Relaxed structures: P63/mmc Cr2AlC(0001) on Fm-3m Au(100)

6 cells of Cr2AlC(0001) on 5 of Au(100), with [11-20] along [011]; the film is strained by +2.9% and −0.9% in the plane and −0.8% along its normal. The learned potential PET-MAD placed the film on the substrate, for up to three pairs of terminations. DFT then relaxed up to 6 Å on each side of the interface, with the rest of the substrate held and the rest of the film rigid, and the same atoms of each slab alone.

The interface (12 Al, 30 Au, 12 C and 24 Cr atoms), relaxed in r2SCAN+rVV10:
78
Lattice="2.9074 0 0 0 14.5368 0 0 0 38.4" pbc="T T F"
Au 1.456 1.448 7.638
Au 1.456 4.355 7.638
Au 1.456 7.262 7.638
Au 1.456 10.17 7.638
Au 1.456 13.077 7.638
Au 0.001 2.9 9.675
Au 0.001 5.807 9.675
Au 0.001 8.715 9.675
Au 0.001 11.622 9.675
Au 0.001 14.529 9.675
Au 1.46 1.457 11.743
Au 1.46 4.364 11.743
Au 1.46 7.271 11.743
Au 1.46 10.179 11.743
Au 1.46 13.086 11.743
Au 0.007 0.058 13.774
Au 0.007 2.899 13.776
Au 0.007 5.853 13.782
Au 0.007 8.756 13.762
Au 0.007 11.65 13.797
Au 1.461 4.38 15.748
Au 1.461 7.349 15.823
Au 1.461 10.2 15.847
Au 1.461 13.176 15.764
Au 1.461 1.51 15.943
Au 0.007 3.105 17.941
Au 0.007 8.765 17.969
Au 0.007 14.507 17.956
Au 1.46 5.831 18.09
Au 1.46 11.752 18.103
Cr 1.46 3.965 20.143
Cr 1.46 13.66 20.129
Cr 0.007 1.541 20.151
Cr 0.006 6.451 20.21
Cr 1.46 8.831 20.218
Cr 0.007 11.217 20.214
C 1.461 2.337 21.152
C 0.007 4.792 21.154
C 1.46 7.235 21.238
C 1.46 12.054 21.209
C 0.007 14.453 21.164
C 0.007 9.632 21.25
Cr 1.46 0.741 22.23
Cr 0.007 3.167 22.22
Cr 1.46 5.573 22.239
Cr 0.006 8.008 22.297
Cr 1.46 10.438 22.299
Cr 0.006 12.864 22.257
Al 0.007 1.523 24.324
Al 1.46 3.937 24.327
Al 0.007 6.353 24.343
Al 1.46 13.644 24.336
Al 1.46 8.791 24.361
Al 0.007 11.225 24.354
Cr 1.46 0.74 26.407
Cr 0.007 3.163 26.407
Cr 1.46 5.586 26.407
Cr 0.007 8.009 26.407
Cr 1.46 10.431 26.407
Cr 0.007 12.854 26.407
C 1.46 2.365 27.478
C 0.006 4.788 27.478
C 1.46 7.211 27.478
C 0.006 9.634 27.478
C 1.46 12.056 27.478
C 0.006 14.479 27.478
Cr 0.006 1.565 28.525
Cr 1.46 3.987 28.525
Cr 0.006 6.41 28.525
Cr 1.46 8.833 28.525
Cr 0.006 11.256 28.525
Cr 1.46 13.679 28.525
Al 1.46 0.764 30.681
Al 0.006 3.187 30.681
Al 1.46 5.61 30.681
Al 0.006 8.032 30.681
Al 1.46 10.455 30.681
Al 0.006 12.878 30.681

The strained slab of P63/mmc Cr2AlC(0001) alone (12 Al, 12 C and 24 Cr atoms), relaxed in r2SCAN+rVV10:
48
Lattice="2.9074 0 0 0 14.5368 0 0 0 24" pbc="T T F"
Cr 0.009 1.659 6.782
Cr 1.462 4.082 6.782
Cr 0.009 6.505 6.782
Cr 1.462 8.927 6.782
Cr 0.009 11.35 6.782
Cr 1.462 13.773 6.782
C 0.009 0.039 7.774
C 1.462 2.462 7.774
C 0.009 4.885 7.774
C 1.462 7.308 7.774
C 0.009 9.73 7.774
C 1.462 12.153 7.774
Cr 1.462 0.852 8.852
Cr 0.009 3.274 8.852
Cr 1.462 5.697 8.852
Cr 0.009 8.12 8.852
Cr 1.462 10.543 8.852
Cr 0.009 12.966 8.852
Al 0.008 1.623 10.926
Al 1.462 4.045 10.926
Al 0.008 6.468 10.926
Al 1.462 8.891 10.926
Al 0.008 11.314 10.926
Al 1.462 13.737 10.926
Cr 1.462 0.842 12.992
Cr 0.009 3.265 12.992
Cr 1.462 5.688 12.992
Cr 0.009 8.111 12.992
Cr 1.462 10.533 12.992
Cr 0.009 12.956 12.992
C 0.008 0.044 14.063
C 1.462 2.467 14.063
C 0.008 4.89 14.063
C 1.462 7.313 14.063
C 0.008 9.736 14.063
C 1.462 12.158 14.063
Cr 0.008 1.667 15.11
Cr 1.462 4.089 15.11
Cr 0.008 6.512 15.11
Cr 1.462 8.935 15.11
Cr 0.008 11.358 15.11
Cr 1.462 13.78 15.11
Al 1.461 0.866 17.266
Al 0.008 3.289 17.266
Al 1.461 5.712 17.266
Al 0.008 8.134 17.266
Al 1.461 10.557 17.266
Al 0.008 12.98 17.266

The interface (12 Al, 30 Au, 12 C and 24 Cr atoms), relaxed in r2SCAN+rVV10:
78
Lattice="2.9074 0 0 0 14.5368 0 0 0 36" pbc="T T F"
Au 1.456 1.448 6.528
Au 1.456 4.355 6.528
Au 1.456 7.262 6.528
Au 1.456 10.17 6.528
Au 1.456 13.077 6.528
Au 0.001 2.9 8.565
Au 0.001 5.807 8.565
Au 0.001 8.715 8.565
Au 0.001 11.622 8.565
Au 0.001 14.529 8.565
Au 1.46 1.457 10.633
Au 1.46 4.364 10.633
Au 1.46 7.271 10.633
Au 1.46 10.179 10.633
Au 1.46 13.086 10.633
Au 0.005 0.028 12.637
Au 0.006 2.939 12.709
Au 0.005 5.83 12.686
Au 0.004 8.706 12.663
Au 0.004 11.635 12.668
Au 1.46 1.439 14.723
Au 1.455 10.177 14.688
Au 1.456 13.117 14.681
Au 1.457 4.426 14.766
Au 1.454 7.314 14.783
Au 2.903 5.934 16.917
Au 2.903 8.976 16.93
Au 2.903 14.422 16.899
Au 1.444 2.886 17.067
Au 1.447 11.668 17.067
Al 1.447 0.417 19.009
Al 1.447 5.16 18.961
Al 2.901 7.499 19.036
Al 1.447 9.934 19.009
Al 2.901 12.493 19.042
Al 2.899 2.809 19.125
Cr 1.446 1.973 21.098
Cr 2.9 4.413 21.069
Cr 1.447 6.838 21.059
Cr 2.9 9.259 21.065
Cr 1.446 11.671 21.064
Cr 2.9 14.098 21.063
C 2.9 1.175 22.143
C 1.446 3.609 22.128
C 2.9 6.034 22.119
C 1.446 8.451 22.12
C 2.9 10.871 22.12
C 1.446 13.291 22.116
Cr 1.446 0.367 23.19
Cr 2.9 2.805 23.19
Cr 1.446 5.231 23.179
Cr 2.9 7.65 23.18
Cr 1.446 10.07 23.18
Cr 2.9 12.489 23.177
Al 1.446 2.018 25.249
Al 2.9 4.441 25.249
Al 1.446 6.863 25.249
Al 2.9 9.286 25.249
Al 1.446 11.709 25.249
Al 2.9 14.132 25.249
Cr 1.448 0.393 27.343
Cr 2.902 2.816 27.343
Cr 1.448 5.238 27.343
Cr 2.902 7.661 27.343
Cr 1.448 10.084 27.343
Cr 2.902 12.507 27.343
C 2.9 1.192 28.427
C 1.446 3.615 28.427
C 2.9 6.038 28.427
C 1.446 8.46 28.427
C 2.9 10.883 28.427
C 1.446 13.306 28.427
Cr 1.447 1.989 29.419
Cr 2.901 4.411 29.419
Cr 1.447 6.834 29.419
Cr 2.901 9.257 29.419
Cr 1.447 11.68 29.419
Cr 2.901 14.103 29.419

The strained slab of P63/mmc Cr2AlC(0001) alone (12 Al, 12 C and 24 Cr atoms), relaxed in r2SCAN+rVV10:
48
Lattice="2.9074 0 0 0 14.5368 0 0 0 24" pbc="T T F"
Al 1.442 0.368 6.851
Al 2.896 2.791 6.851
Al 1.442 5.213 6.851
Al 2.896 7.636 6.851
Al 1.442 10.059 6.851
Al 2.896 12.482 6.851
Cr 1.442 2 8.914
Cr 2.896 4.423 8.914
Cr 1.442 6.846 8.914
Cr 2.896 9.268 8.914
Cr 1.442 11.691 8.914
Cr 2.896 14.114 8.914
C 2.896 1.196 9.974
C 1.442 3.619 9.974
C 2.896 6.042 9.974
C 1.442 8.464 9.974
C 2.896 10.887 9.974
C 1.442 13.31 9.974
Cr 1.442 0.391 11.031
Cr 2.896 2.814 11.031
Cr 1.442 5.237 11.031
Cr 2.896 7.659 11.031
Cr 1.442 10.082 11.031
Cr 2.896 12.505 11.031
Al 1.442 2.027 13.099
Al 2.895 4.45 13.099
Al 1.442 6.873 13.099
Al 2.895 9.296 13.099
Al 1.442 11.719 13.099
Al 2.895 14.141 13.099
Cr 1.444 0.402 15.192
Cr 2.898 2.825 15.192
Cr 1.444 5.248 15.192
Cr 2.898 7.671 15.192
Cr 1.444 10.094 15.192
Cr 2.898 12.516 15.192
C 2.896 1.202 16.277
C 1.442 3.624 16.277
C 2.896 6.047 16.277
C 1.442 8.47 16.277
C 2.896 10.893 16.277
C 1.442 13.316 16.277
Cr 1.443 1.998 17.269
Cr 2.896 4.421 17.269
Cr 1.443 6.844 17.269
Cr 2.896 9.267 17.269
Cr 1.443 11.689 17.269
Cr 2.896 14.112 17.269
